Relaxed structures from a DFT study of O2 adsorbed on Rh(111) precovered with 3.0 CH2CHCH2 per nm²

They can include metastable forms and reference structures, such as a clean host or a free molecule. Learned potentials proposed many of the starting structures, and made any amorphous part.

A slab (C9H15O2Rh64), relaxed in rev-vdW-DF2 with the first 32 atoms held:
90
Lattice="10.7803 0 0 -5.3901 9.336 0 0 0 22.5" pbc="T T F"
Rh 0 1.556 6
Rh 2.695 1.556 6
Rh 5.39 1.556 6
Rh 8.085 1.556 6
Rh -1.347 3.89 6
Rh 1.347 3.89 6
Rh 4.043 3.89 6
Rh 6.738 3.89 6
Rh -2.695 6.224 6
Rh 0 6.224 6
Rh 2.695 6.224 6
Rh 5.39 6.224 6
Rh -4.043 8.558 6
Rh -1.348 8.558 6
Rh 1.348 8.558 6
Rh 4.043 8.558 6
Rh 1.347 0.778 8.2
Rh 4.043 0.778 8.2
Rh 6.738 0.778 8.2
Rh 9.433 0.778 8.2
Rh 0 3.112 8.2
Rh 2.695 3.112 8.2
Rh 5.39 3.112 8.2
Rh 8.085 3.112 8.2
Rh -1.347 5.446 8.2
Rh 1.347 5.446 8.2
Rh 4.043 5.446 8.2
Rh 6.738 5.446 8.2
Rh -2.695 7.78 8.2
Rh 0 7.78 8.2
Rh 2.695 7.78 8.2
Rh 5.39 7.78 8.2
Rh 6.732 6.993 10.334
Rh 2.698 9.334 10.336
Rh 0.012 0.001 10.396
Rh 5.37 0.005 10.372
Rh -1.352 2.34 10.384
Rh 1.351 2.326 10.366
Rh 4.033 2.339 10.395
Rh 6.71 2.33 10.371
Rh -2.69 4.657 10.398
Rh -0.012 4.664 10.364
Rh 2.688 4.668 10.392
Rh 5.38 4.66 10.37
Rh -1.362 7.002 10.395
Rh 1.345 6.989 10.375
Rh 4.047 6.984 10.396
Rh -2.708 9.328 10.392
Rh 8.053 1.547 12.495
Rh 2.667 1.591 12.513
Rh 1.33 3.901 12.498
Rh 6.717 3.859 12.501
Rh -0.031 6.226 12.503
Rh 5.426 6.239 12.536
Rh 1.36 8.558 12.493
Rh 4.003 8.584 12.497
Rh -0.037 1.561 12.62
Rh 4.011 3.922 12.649
Rh -2.723 6.257 12.596
Rh -4.058 8.611 12.6
Rh -1.316 8.56 12.592
Rh 5.393 1.553 12.718
Rh -1.375 3.901 12.71
Rh 2.677 6.253 12.725
O 6.712 6.469 14.199
O -4.187 7.903 14.442
C 4.529 0.891 14.724
C -0.253 1.76 14.708
C -0.411 3.201 14.725
C 3.776 4.385 14.71
C 3.467 5.814 14.743
C -1.112 8.795 14.681
C 5.823 1.477 14.814
C -1.649 3.896 14.822
C 2.16 6.366 14.81
H 3.662 1.535 14.925
H 0.507 3.785 14.879
H 6.671 0.818 15.032
H 9.65 1.183 15.032
H 4.304 6.489 14.954
H -0.272 8.172 15.02
H 0.685 1.377 15.131
H 8.239 3.32 15.091
H 2.969 3.736 15.085
H 1.307 5.724 15.053
H 2.053 7.401 15.149
H -2.082 8.473 15.078
H 5.923 2.486 15.22
H 4.747 4.145 15.161
H -1.65 4.927 15.187

A slab (C9H15O2Rh64), relaxed in rev-vdW-DF2 with the first 32 atoms held:
90
Lattice="10.7803 0 0 -5.3901 9.336 0 0 0 22.5" pbc="T T F"
Rh 0 1.556 6
Rh 2.695 1.556 6
Rh 5.39 1.556 6
Rh 8.085 1.556 6
Rh -1.347 3.89 6
Rh 1.347 3.89 6
Rh 4.043 3.89 6
Rh 6.738 3.89 6
Rh -2.695 6.224 6
Rh 0 6.224 6
Rh 2.695 6.224 6
Rh 5.39 6.224 6
Rh -4.043 8.558 6
Rh -1.348 8.558 6
Rh 1.348 8.558 6
Rh 4.043 8.558 6
Rh 1.347 0.778 8.2
Rh 4.043 0.778 8.2
Rh 6.738 0.778 8.2
Rh 9.433 0.778 8.2
Rh 0 3.112 8.2
Rh 2.695 3.112 8.2
Rh 5.39 3.112 8.2
Rh 8.085 3.112 8.2
Rh -1.347 5.446 8.2
Rh 1.347 5.446 8.2
Rh 4.043 5.446 8.2
Rh 6.738 5.446 8.2
Rh -2.695 7.78 8.2
Rh 0 7.78 8.2
Rh 2.695 7.78 8.2
Rh 5.39 7.78 8.2
Rh 6.731 6.996 10.334
Rh 2.7 9.334 10.338
Rh 0.011 0.01 10.41
Rh 5.371 0.004 10.372
Rh -1.35 2.337 10.386
Rh 1.351 2.324 10.372
Rh 4.034 2.338 10.395
Rh 6.711 2.329 10.369
Rh -0.01 4.664 10.359
Rh 2.688 4.667 10.391
Rh 5.378 4.661 10.367
Rh 8.086 4.66 10.387
Rh -1.361 7.002 10.395
Rh 1.346 6.988 10.377
Rh 4.046 6.987 10.399
Rh -2.707 9.328 10.391
Rh 8.051 1.546 12.497
Rh 2.676 1.585 12.511
Rh 1.335 3.892 12.497
Rh 6.72 3.857 12.497
Rh -0.031 6.218 12.505
Rh 5.428 6.236 12.532
Rh 1.362 8.554 12.493
Rh 4 8.579 12.503
Rh -1.383 3.895 12.623
Rh 4.021 3.921 12.645
Rh -2.719 6.245 12.602
Rh -4.053 8.603 12.595
Rh -1.314 8.555 12.591
Rh 5.393 1.548 12.721
Rh -0.03 1.566 12.706
Rh 2.673 6.241 12.729
O 6.717 6.454 14.197
O -4.176 7.887 14.44
C 4.53 0.879 14.724
C -0.159 2.777 14.727
C -1.312 3.657 14.715
C 3.859 4.402 14.707
C 3.465 5.812 14.744
C -1.106 8.782 14.68
C -0.208 1.359 14.82
C 5.822 1.469 14.816
C 2.123 6.274 14.81
H 3.661 1.52 14.923
H 0.821 3.252 14.878
H 6.671 0.811 15.033
H 1.317 5.566 15.032
H 4.257 6.536 14.964
H -0.264 8.162 15.017
H 9.614 0.894 15.079
H 8.527 3.204 15.053
H 3.108 3.711 15.118
H 4.858 4.229 15.127
H -1.151 4.66 15.129
H -2.075 8.454 15.076
H 0.668 0.821 15.191
H 5.921 2.478 15.222
H 1.94 7.292 15.165

A slab (C9H15O2Rh64), relaxed in rev-vdW-DF2 with the first 32 atoms held:
90
Lattice="10.7803 0 0 -5.3901 9.336 0 0 0 22.5" pbc="T T F"
Rh 0 1.556 6
Rh 2.695 1.556 6
Rh 5.39 1.556 6
Rh 8.085 1.556 6
Rh -1.347 3.89 6
Rh 1.347 3.89 6
Rh 4.043 3.89 6
Rh 6.738 3.89 6
Rh -2.695 6.224 6
Rh 0 6.224 6
Rh 2.695 6.224 6
Rh 5.39 6.224 6
Rh -4.043 8.558 6
Rh -1.348 8.558 6
Rh 1.348 8.558 6
Rh 4.043 8.558 6
Rh 1.347 0.778 8.2
Rh 4.043 0.778 8.2
Rh 6.738 0.778 8.2
Rh 9.433 0.778 8.2
Rh 0 3.112 8.2
Rh 2.695 3.112 8.2
Rh 5.39 3.112 8.2
Rh 8.085 3.112 8.2
Rh -1.347 5.446 8.2
Rh 1.347 5.446 8.2
Rh 4.043 5.446 8.2
Rh 6.738 5.446 8.2
Rh -2.695 7.78 8.2
Rh 0 7.78 8.2
Rh 2.695 7.78 8.2
Rh 5.39 7.78 8.2
Rh -0.007 0.012 10.394
Rh 5.372 0.002 10.4
Rh -1.338 2.337 10.353
Rh 1.343 2.341 10.387
Rh 4.046 2.338 10.361
Rh 6.734 2.334 10.379
Rh -0.01 4.684 10.398
Rh 2.689 4.657 10.379
Rh 5.387 4.672 10.393
Rh 8.068 4.651 10.385
Rh -1.37 6.996 10.35
Rh 1.323 6.991 10.369
Rh 4.041 7.007 10.379
Rh 6.718 7.003 10.356
Rh -2.689 9.324 10.391
Rh 2.699 9.332 10.363
Rh 2.707 1.551 12.514
Rh 8.107 1.552 12.492
Rh -1.367 3.916 12.502
Rh 4.024 3.904 12.503
Rh -2.75 6.218 12.492
Rh 2.683 6.222 12.493
Rh -4.029 8.569 12.505
Rh 1.381 8.58 12.488
Rh 0.015 1.58 12.622
Rh 5.397 1.563 12.602
Rh 5.372 6.242 12.628
Rh -0.009 6.275 12.614
Rh 1.355 3.905 12.703
Rh 6.752 3.871 12.73
Rh -1.335 8.555 12.651
Rh 4.031 8.569 12.72
O -0.312 6.785 14.489
O -1.049 7.98 14.505
C 5.564 1.812 14.689
C 0.24 2.003 14.687
C 5.895 3.229 14.74
C 0.447 3.447 14.69
C 5.078 6.592 14.692
C 4.757 8.016 14.738
C 7.222 3.74 14.815
H -0.437 4.083 14.849
C 1.718 4.076 14.808
C 3.43 8.529 14.784
H 6.357 1.13 15.027
H 1.106 1.426 15.045
H 8.03 3.026 15.015
H 5.073 3.919 14.958
H 4.254 5.941 15.021
H 2.601 7.834 14.971
H 5.581 8.691 14.992
H 4.585 1.542 15.103
H 2.577 3.466 15.108
H 1.749 5.12 15.134
H 8.651 0.2 15.173
H -0.698 1.685 15.16
H 7.396 4.737 15.225
H 6.032 6.339 15.171

A slab (C9H15O2Rh64), relaxed in rev-vdW-DF2 with the first 32 atoms held:
90
Lattice="10.7803 0 0 -5.3901 9.336 0 0 0 22.5" pbc="T T F"
Rh 0 1.556 6
Rh 2.695 1.556 6
Rh 5.39 1.556 6
Rh 8.085 1.556 6
Rh -1.347 3.89 6
Rh 1.347 3.89 6
Rh 4.043 3.89 6
Rh 6.738 3.89 6
Rh -2.695 6.224 6
Rh 0 6.224 6
Rh 2.695 6.224 6
Rh 5.39 6.224 6
Rh -4.043 8.558 6
Rh -1.348 8.558 6
Rh 1.348 8.558 6
Rh 4.043 8.558 6
Rh 1.347 0.778 8.2
Rh 4.043 0.778 8.2
Rh 6.738 0.778 8.2
Rh 9.433 0.778 8.2
Rh 0 3.112 8.2
Rh 2.695 3.112 8.2
Rh 5.39 3.112 8.2
Rh 8.085 3.112 8.2
Rh -1.347 5.446 8.2
Rh 1.347 5.446 8.2
Rh 4.043 5.446 8.2
Rh 6.738 5.446 8.2
Rh -2.695 7.78 8.2
Rh 0 7.78 8.2
Rh 2.695 7.78 8.2
Rh 5.39 7.78 8.2
Rh -1.347 7.006 10.344
Rh 5.387 0.008 10.357
Rh 8.074 0.007 10.393
Rh -1.343 2.336 10.379
Rh 1.35 2.34 10.365
Rh 4.029 2.346 10.404
Rh 6.734 2.33 10.358
Rh -2.694 4.669 10.365
Rh -0.009 4.682 10.425
Rh 2.692 4.67 10.389
Rh 5.393 4.659 10.367
Rh 1.366 6.995 10.39
Rh 4.032 7.005 10.357
Rh 6.724 7.011 10.384
Rh -5.389 9.333 10.366
Rh -2.69 9.335 10.411
Rh -0.01 1.548 12.499
Rh 5.375 1.567 12.508
Rh 1.322 3.887 12.521
Rh 6.721 3.898 12.503
Rh -2.733 6.209 12.498
Rh 5.393 6.239 12.506
Rh 4.028 8.561 12.502
Rh 2.68 1.542 12.62
Rh 8.083 1.552 12.599
Rh 4.035 3.869 12.639
Rh -0.048 6.237 12.59
Rh 2.689 6.217 12.637
Rh -1.355 8.522 12.551
Rh 1.357 8.582 12.598
Rh -1.348 3.888 12.704
Rh -4.061 8.541 12.728
O -0.494 7.573 14.206
O 0.687 8.377 14.454
C 3.977 5.491 14.646
C 1.352 0.17 14.727
C 2.398 1.187 14.685
C 8.139 1.824 14.692
C 8.368 3.259 14.689
C 4.137 4.067 14.742
H 4.898 6.098 14.698
C -1.143 3.892 14.824
H 7.481 3.901 14.811
C 2.735 6.186 14.756
C -3.792 8.111 14.819
H 0.335 0.52 14.945
H -2.774 7.768 15.031
H 3.376 0.867 15.073
H 8.965 1.219 15.089
H 7.161 1.499 15.068
H 2.069 2.145 15.107
H -0.293 3.272 15.135
H 5.118 3.711 15.075
H 1.873 5.619 15.127
H 2.755 7.23 15.08
H 3.302 3.53 15.196
H -1.107 4.926 15.179
H 6.198 7.471 15.216

A slab (C9H15O2Rh64), relaxed in rev-vdW-DF2 with the first 32 atoms held:
90
Lattice="10.7803 0 0 -5.3901 9.336 0 0 0 22.5" pbc="T T F"
Rh 0 1.556 6
Rh 2.695 1.556 6
Rh 5.39 1.556 6
Rh 8.085 1.556 6
Rh -1.347 3.89 6
Rh 1.347 3.89 6
Rh 4.043 3.89 6
Rh 6.738 3.89 6
Rh -2.695 6.224 6
Rh 0 6.224 6
Rh 2.695 6.224 6
Rh 5.39 6.224 6
Rh -4.043 8.558 6
Rh -1.348 8.558 6
Rh 1.348 8.558 6
Rh 4.043 8.558 6
Rh 1.347 0.778 8.2
Rh 4.043 0.778 8.2
Rh 6.738 0.778 8.2
Rh 9.433 0.778 8.2
Rh 0 3.112 8.2
Rh 2.695 3.112 8.2
Rh 5.39 3.112 8.2
Rh 8.085 3.112 8.2
Rh -1.347 5.446 8.2
Rh 1.347 5.446 8.2
Rh 4.043 5.446 8.2
Rh 6.738 5.446 8.2
Rh -2.695 7.78 8.2
Rh 0 7.78 8.2
Rh 2.695 7.78 8.2
Rh 5.39 7.78 8.2
Rh -1.338 2.35 10.339
Rh 1.354 2.344 10.384
Rh 4.027 2.337 10.36
Rh 6.728 2.35 10.374
Rh 0.01 4.692 10.423
Rh 2.685 4.68 10.394
Rh 5.377 4.66 10.369
Rh 8.08 4.669 10.379
Rh -4.043 7.003 10.354
Rh -1.366 6.991 10.378
Rh 1.331 6.986 10.386
Rh 4.036 7.006 10.384
Rh -2.686 9.332 10.409
Rh -0.018 9.322 10.382
Rh 2.691 9.334 10.357
Rh 5.385 9.329 10.375
Rh -0.031 1.551 12.493
Rh 5.387 1.574 12.506
Rh 8.093 1.577 12.497
Rh -1.346 3.878 12.503
Rh 4.045 3.892 12.504
Rh 5.382 6.223 12.489
Rh -4.051 8.555 12.509
Rh 1.373 8.618 12.488
Rh 2.684 1.546 12.609
Rh -2.742 6.2 12.593
Rh 2.723 6.239 12.612
Rh 0.001 6.262 12.642
Rh -1.326 8.562 12.634
Rh 1.326 3.875 12.717
Rh 6.733 3.871 12.723
Rh 4.054 8.581 12.712
O -0.175 6.91 14.494
O -0.903 8.113 14.495
C 2.532 1.741 14.703
C 2.231 3.162 14.738
C 6.708 4.882 14.72
C -2.99 5.853 14.671
C 2.915 6.631 14.684
C 3.124 8.074 14.691
C 6.891 3.476 14.822
C 0.915 3.702 14.807
C 4.395 8.704 14.817
H 3.07 3.84 14.941
H 5.699 5.273 14.906
H 2.229 8.694 14.85
H 1.721 1.081 15.039
H 0.094 3.001 15.005
H -2.014 5.486 15.015
H 3.509 1.451 15.109
H 7.886 3.093 15.074
H 3.765 6.054 15.073
H 1.956 6.331 15.118
H -3.225 6.844 15.081
H 5.257 8.095 15.112
H 9.825 0.407 15.157
H 6.063 2.855 15.176
H 0.761 4.699 15.226

A slab (C9H15Rh64), relaxed in rev-vdW-DF2 with the first 32 atoms held:
88
Lattice="10.7803 0 0 -5.3901 9.336 0 0 0 22.5" pbc="T T F"
Rh 0 1.556 6
Rh 2.695 1.556 6
Rh 5.39 1.556 6
Rh 8.085 1.556 6
Rh -1.347 3.89 6
Rh 1.347 3.89 6
Rh 4.043 3.89 6
Rh 6.738 3.89 6
Rh -2.695 6.224 6
Rh 0 6.224 6
Rh 2.695 6.224 6
Rh 5.39 6.224 6
Rh -4.043 8.558 6
Rh -1.348 8.558 6
Rh 1.348 8.558 6
Rh 4.043 8.558 6
Rh 1.347 0.778 8.2
Rh 4.043 0.778 8.2
Rh 6.738 0.778 8.2
Rh 9.433 0.778 8.2
Rh 0 3.112 8.2
Rh 2.695 3.112 8.2
Rh 5.39 3.112 8.2
Rh 8.085 3.112 8.2
Rh -1.347 5.446 8.2
Rh 1.347 5.446 8.2
Rh 4.043 5.446 8.2
Rh 6.738 5.446 8.2
Rh -2.695 7.78 8.2
Rh 0 7.78 8.2
Rh 2.695 7.78 8.2
Rh 5.39 7.78 8.2
Rh 8.08 0.007 10.345
Rh -0.002 0.025 10.386
Rh 2.703 0.008 10.363
Rh 5.379 0.006 10.383
Rh -1.351 2.341 10.386
Rh 1.351 2.327 10.371
Rh 4.043 2.345 10.398
Rh 6.715 2.329 10.38
Rh -0.01 4.665 10.362
Rh 2.689 4.67 10.393
Rh 5.378 4.663 10.364
Rh 8.085 4.658 10.378
Rh -1.345 7.014 10.373
Rh 1.351 6.992 10.379
Rh 4.029 7.001 10.37
Rh 6.726 7.003 10.366
Rh 8.062 1.547 12.504
Rh 2.674 1.567 12.505
Rh 1.332 3.892 12.497
Rh 6.721 3.9 12.516
Rh -2.708 6.234 12.519
Rh -0.027 6.221 12.508
Rh 5.409 6.248 12.509
Rh 1.365 8.548 12.5
Rh -4.047 8.555 12.519
Rh 4.031 8.572 12.503
Rh -1.383 3.898 12.635
Rh 4.028 3.915 12.636
Rh -1.353 8.546 12.622
Rh -0.009 1.548 12.723
Rh 5.395 1.541 12.727
Rh 2.678 6.244 12.725
C 4.563 0.919 14.739
C -0.095 2.676 14.721
C -1.252 3.56 14.711
C 3.842 4.335 14.701
C 3.572 5.77 14.712
C -1.154 8.834 14.7
C -0.147 1.258 14.833
C 5.888 1.432 14.811
C 2.277 6.35 14.822
H 0.881 3.155 14.88
H 4.438 6.428 14.879
H 6.703 0.725 15.008
H 3.737 1.606 14.958
H -0.352 8.166 15.044
H 9.679 0.791 15.102
H 8.592 3.101 15.055
H 3.019 3.721 15.095
H 4.809 4.067 15.144
H 1.432 5.71 15.098
H -2.129 8.573 15.13
H 0.737 0.725 15.194
H 6.058 2.433 15.214
H -1.084 4.552 15.151
H 2.193 7.385 15.165
